Relaxed structures: Fm-3m Al(100) on Cmc21 Ca3Ti2O7(100)

4 cells of Al(100) on 1 of Ca3Ti2O7(100), with [01-1] along [010]; the film is strained by −3.4% and −4.0% in the plane and +4.2% along its normal. The learned potential PET-MAD placed the film on the substrate, for up to three pairs of terminations. DFT then relaxed up to 6 Å on each side of the interface, with the rest of the substrate held and the rest of the film rigid, and the same atoms of each slab alone.

The interface (Al24Ca12O28Ti8), relaxed in r2SCAN+rVV10:
72
Lattice="5.3996 0 0 0 5.4357 0 0 0 44.8" pbc="T T F"
O 3.705 0.065 7.244
O 1.698 2.784 7.243
Ca 1.457 0.459 7.455
Ca 3.951 3.181 7.455
O 5.151 1.801 8.866
O 0.252 4.52 8.867
Ti 4.054 0.261 9.099
Ti 1.35 2.978 9.098
O 2.455 1.294 9.4
O 2.946 4.013 9.401
O 4.432 0.291 11.047
O 0.969 3.008 11.047
Ca 1.363 0.009 11.062
Ca 4.04 2.73 11.062
O 2.491 1.343 12.671
O 2.909 4.061 12.671
Ti 4.052 0.228 12.966
Ti 1.348 2.946 12.966
O 5.189 1.768 13.204
O 0.211 4.486 13.204
Ca 1.393 0.407 14.678
Ca 4.006 3.125 14.678
O 3.713 0.103 14.872
O 1.687 2.821 14.872
O 1.013 0.103 16.905
O 4.387 2.821 16.905
Ca 4.093 0.407 17.099
Ca 1.306 3.125 17.099
O 2.489 1.768 18.573
O 2.911 4.486 18.573
Ti 1.352 0.228 18.811
Ti 4.048 2.946 18.811
O 5.191 1.343 19.106
O 0.209 4.061 19.106
Ca 4.089 0.004 20.716
Ca 1.31 2.721 20.716
O 1.745 0.286 20.763
O 3.654 3.003 20.763
O 5.216 1.366 22.401
O 0.183 4.085 22.399
Ti 1.368 0.2 22.627
Ti 4.03 2.918 22.627
O 2.53 1.718 22.949
O 2.87 4.436 22.948
Ca 4.082 0.374 24.305
Ca 1.316 3.092 24.305
O 0.992 0.104 24.646
O 4.408 2.824 24.646
Al 1.105 0.186 26.459
Al 4.294 2.907 26.459
Al 3.79 0.173 27.333
Al 1.611 2.887 27.332
Al 5.397 1.537 29.154
Al 0.004 4.255 29.152
Al 2.698 1.53 29.365
Al 2.702 4.248 29.363
Al 1.336 0.17 31.3
Al 4.065 2.888 31.3
Al 4.073 0.17 31.364
Al 1.328 2.888 31.364
Al 0.001 1.531 33.427
Al 2.701 1.531 33.427
Al 0.001 4.248 33.427
Al 2.701 4.248 33.427
Al 1.348 0.17 35.509
Al 4.048 0.17 35.509
Al 1.348 2.888 35.509
Al 4.048 2.888 35.509
Al 2.699 1.528 37.594
Al 5.399 1.528 37.594
Al 2.699 4.246 37.594
Al 5.399 4.246 37.594

The strained slab of Fm-3m Al(100) alone (Al24), relaxed in r2SCAN+rVV10:
24
Lattice="5.3996 0 0 0 5.4357 0 0 0 24" pbc="T T F"
Al 1.35 0.165 6.806
Al 4.049 0.168 6.806
Al 1.354 2.883 6.806
Al 4.053 2.886 6.806
Al 0.002 1.526 8.874
Al 2.702 1.526 8.874
Al 0.002 4.244 8.874
Al 2.702 4.244 8.874
Al 1.353 0.168 10.941
Al 4.053 0.167 10.941
Al 1.352 2.885 10.941
Al 4.052 2.885 10.941
Al 0.004 1.527 13.03
Al 2.703 1.527 13.03
Al 0.004 4.245 13.03
Al 2.703 4.245 13.03
Al 1.351 0.166 15.111
Al 4.051 0.166 15.111
Al 1.351 2.884 15.111
Al 4.051 2.884 15.111
Al 0.002 1.524 17.197
Al 2.702 1.524 17.197
Al 0.002 4.242 17.197
Al 2.702 4.242 17.197
